Relaxed structures: P-3m1 CaI2(0001) on R3m InGaZnO4(11-20)

6 cells of CaI2(0001) on 2 of InGaZnO4(11-20), with [1-210] along [1-10-1]; the film is strained by −1.1% and −4.3% in the plane and +2.4% along its normal. The learned potential PET-MAD placed the film on the substrate, for up to three pairs of terminations. DFT then relaxed up to 6 Å on each side of the interface, with the rest of the substrate held and the rest of the film rigid, and the same atoms of each slab alone.

The interface (18 Ca, 22 Ga, 36 I, 22 In, 88 O and 22 Zn atoms), relaxed in r2SCAN+rVV10:
208
Lattice="1.911 8.5737 0 -11.4659 0 0 0 0 51.2" pbc="T T F"
O -7.577 4.18 6.871
O -1.844 4.18 6.871
O -7.63 7.833 6.901
O -1.897 7.833 6.901
O -5.42 2.14 6.982
O 0.313 2.14 6.982
O -9.683 5.733 7.014
O -3.95 5.733 7.014
In -9.531 3.436 7.129
In -3.798 3.436 7.129
Ga -7.837 6.018 7.143
Ga -2.104 6.018 7.143
Zn -11.1 0.28 7.24
Zn -5.367 0.28 7.24
O -8.553 2 8.542
O -2.82 2 8.542
In -6.665 3.05 8.543
In -0.932 3.05 8.543
O -4.706 8.067 8.51
O 1.027 8.067 8.51
Zn -6.638 8.566 8.524
Zn -0.905 8.566 8.524
Ga -4.809 6.088 8.623
Ga 0.924 6.088 8.623
O -6.696 6.097 8.687
O -0.963 6.097 8.687
O -4.853 4.138 8.855
O 0.88 4.138 8.855
O -7.597 8.072 10.236
O -1.864 8.072 10.236
O -5.755 1.94 10.272
O -0.022 1.94 10.272
In -9.554 2.963 10.299
In -3.821 2.963 10.299
O -7.678 4.095 10.266
O -1.945 4.095 10.266
Ga -7.65 6.053 10.303
Ga -1.917 6.053 10.303
O -9.55 6.177 10.281
O -3.817 6.177 10.281
Zn -9.534 8.552 10.292
Zn -3.801 8.552 10.292
Zn -8.599 0.006 11.928
Zn -2.867 0.006 11.928
O -8.599 1.974 11.928
O -2.867 1.974 11.928
In -6.688 3.033 11.928
In -0.956 3.033 11.928
O -10.51 4.107 11.928
O -4.777 4.107 11.928
O -6.688 6.074 11.928
Ga -4.777 6.055 11.928
O -0.956 6.074 11.928
Ga 0.956 6.055 11.928
O -4.777 8.024 11.928
O 0.956 8.024 11.928
Zn -5.733 0.006 13.583
Zn 0 0.006 13.583
O -5.733 1.974 13.583
O 0 1.974 13.583
In -9.555 3.033 13.583
In -3.822 3.033 13.583
O -7.644 4.107 13.583
O -1.911 4.107 13.583
O -9.555 6.074 13.583
Ga -7.644 6.055 13.583
O -3.822 6.074 13.583
Ga -1.911 6.055 13.583
O -7.644 8.024 13.583
O -1.911 8.024 13.583
Zn -8.599 0.006 15.238
Zn -2.867 0.006 15.238
O -8.599 1.974 15.238
O -2.867 1.974 15.238
In -6.688 3.033 15.238
In -0.956 3.033 15.238
O -10.51 4.107 15.238
O -4.777 4.107 15.238
O -6.688 6.074 15.238
Ga -4.777 6.055 15.238
O -0.956 6.074 15.238
Ga 0.956 6.055 15.238
O -4.777 8.024 15.238
O 0.956 8.024 15.238
Zn -5.733 0.006 16.893
Zn 0 0.006 16.893
O -5.733 1.974 16.893
O 0 1.974 16.893
In -9.555 3.033 16.893
In -3.822 3.033 16.893
O -7.644 4.107 16.893
O -1.911 4.107 16.893
O -9.555 6.074 16.893
Ga -7.644 6.055 16.893
O -3.822 6.074 16.893
Ga -1.911 6.055 16.893
O -7.644 8.024 16.893
O -1.911 8.024 16.893
Zn -8.599 0.006 18.548
Zn -2.867 0.006 18.548
O -8.599 1.974 18.548
O -2.867 1.974 18.548
In -6.688 3.033 18.548
In -0.956 3.033 18.548
O -10.51 4.107 18.548
O -4.777 4.107 18.548
O -6.688 6.074 18.548
Ga -4.777 6.055 18.548
O -0.956 6.074 18.548
Ga 0.956 6.055 18.548
O -4.777 8.024 18.548
O 0.956 8.024 18.548
O -5.755 1.945 20.204
O -0.025 1.947 20.208
In -9.554 2.963 20.18
In -3.821 2.965 20.18
O -7.676 4.095 20.21
O -1.943 4.095 20.212
Ga -7.651 6.052 20.174
Ga -1.918 6.052 20.168
O -9.551 6.172 20.195
O -3.818 6.17 20.195
O -7.6 8.065 20.239
O -1.87 8.069 20.237
Zn -9.533 8.562 20.186
Zn -3.805 8.56 20.181
O -4.848 4.133 21.638
O 0.895 4.136 21.641
O -6.697 6.094 21.793
Ga -4.813 6.082 21.849
O -0.95 6.093 21.774
Zn -2.807 0.011 21.932
O -8.57 1.998 21.941
In -6.674 3.038 21.922
In -0.931 3.05 21.929
Ga 0.933 6.088 21.852
Zn -8.562 0.002 21.953
O -2.827 2.011 21.952
O -4.721 8.059 21.951
O 1.027 8.068 21.962
Zn -5.377 0.272 23.207
Zn -11.126 0.265 23.271
Ga -7.827 6.017 23.341
Ga -2.093 6.018 23.308
In -9.538 3.422 23.363
In -3.805 3.429 23.361
O -5.445 2.122 23.48
O 0.299 2.134 23.503
O -3.938 5.746 23.453
O -9.67 5.755 23.462
O -1.887 7.84 23.538
O -7.582 4.168 23.584
O -1.832 4.19 23.591
O -7.626 7.84 23.579
I -7.961 1.524 26.338
I -0.692 0.055 26.356
I 0.315 4.372 26.395
I -3.85 2.959 26.497
I -6.941 5.791 26.477
I -2.928 7.188 26.552
Ca -1.329 2.467 28.216
Ca -8.692 3.906 28.213
Ca -7.747 8.221 28.165
Ca -5.562 1.036 28.276
Ca -0.406 6.76 28.253
Ca -4.559 5.347 28.393
I -10.362 2.012 30.047
I -9.394 6.323 30.042
I -3.045 0.61 30.053
I -6.274 3.424 30.111
I -2.045 4.842 30.103
I -5.344 7.775 30.118
I -0.579 0.145 33.543
I -7.904 1.574 33.543
I -3.764 3.003 33.543
I 0.376 4.432 33.543
I -6.949 5.861 33.543
I -2.808 7.29 33.543
Ca -5.449 1.111 35.377
Ca -1.308 2.54 35.377
Ca -8.634 3.969 35.377
Ca -4.493 5.398 35.377
Ca -0.353 6.827 35.377
Ca -7.678 8.256 35.377
I -2.993 0.647 37.21
I -10.318 2.076 37.21
I -6.178 3.505 37.21
I -2.037 4.934 37.21
I -9.363 6.363 37.21
I -5.222 7.792 37.21
I -0.528 0.189 40.688
I -7.854 1.618 40.688
I -3.713 3.047 40.688
I 0.427 4.476 40.688
I -6.898 5.905 40.688
I -2.758 7.334 40.688
Ca -5.396 1.159 42.518
Ca -1.256 2.588 42.518
Ca -8.581 4.017 42.518
Ca -4.441 5.446 42.518
Ca -0.3 6.875 42.518
Ca -7.626 8.303 42.518
I -2.938 0.697 44.34
I -10.263 2.126 44.34
I -6.123 3.555 44.34
I -1.982 4.984 44.34
I -9.308 6.413 44.34
I -5.167 7.842 44.34

The strained slab of P-3m1 CaI2(0001) alone (18 Ca and 36 I atoms), relaxed in r2SCAN+rVV10:
54
Lattice="1.911 8.5737 0 -11.4659 0 0 0 0 32" pbc="T T F"
I -0.651 0.081 7.04
I -7.973 1.512 7.039
I -3.837 2.943 7.045
I 0.305 4.37 7.044
I -7.013 5.798 7.047
I -2.879 7.226 7.048
Ca -5.515 1.049 8.868
Ca -1.375 2.477 8.865
Ca -8.7 3.908 8.865
Ca -4.558 5.336 8.876
Ca -0.42 6.766 8.87
Ca -7.745 8.197 8.862
I -3.058 0.591 10.698
I -10.381 2.021 10.697
I -6.24 3.45 10.697
I -2.096 4.877 10.698
I -9.425 6.311 10.694
I -5.288 7.737 10.695
I -0.585 0.139 14.163
I -7.91 1.568 14.163
I -3.77 2.997 14.163
I 0.37 4.426 14.163
I -6.955 5.855 14.163
I -2.814 7.284 14.163
Ca -5.455 1.105 15.998
Ca -1.314 2.534 15.998
Ca -8.639 3.963 15.998
Ca -4.499 5.392 15.998
Ca -0.359 6.821 15.998
Ca -7.684 8.25 15.998
I -2.998 0.641 17.83
I -10.324 2.07 17.83
I -6.183 3.499 17.83
I -2.043 4.928 17.83
I -9.368 6.357 17.83
I -5.228 7.786 17.83
I -0.534 0.183 21.308
I -7.86 1.612 21.308
I -3.719 3.041 21.308
I 0.421 4.47 21.308
I -6.904 5.899 21.308
I -2.764 7.328 21.308
Ca -5.402 1.153 23.139
Ca -1.262 2.582 23.139
Ca -8.587 4.011 23.139
Ca -4.447 5.44 23.139
Ca -0.306 6.869 23.139
Ca -7.632 8.298 23.139
I -2.944 0.691 24.961
I -10.269 2.12 24.961
I -6.129 3.549 24.961
I -1.988 4.978 24.961
I -9.314 6.407 24.961
I -5.173 7.836 24.961
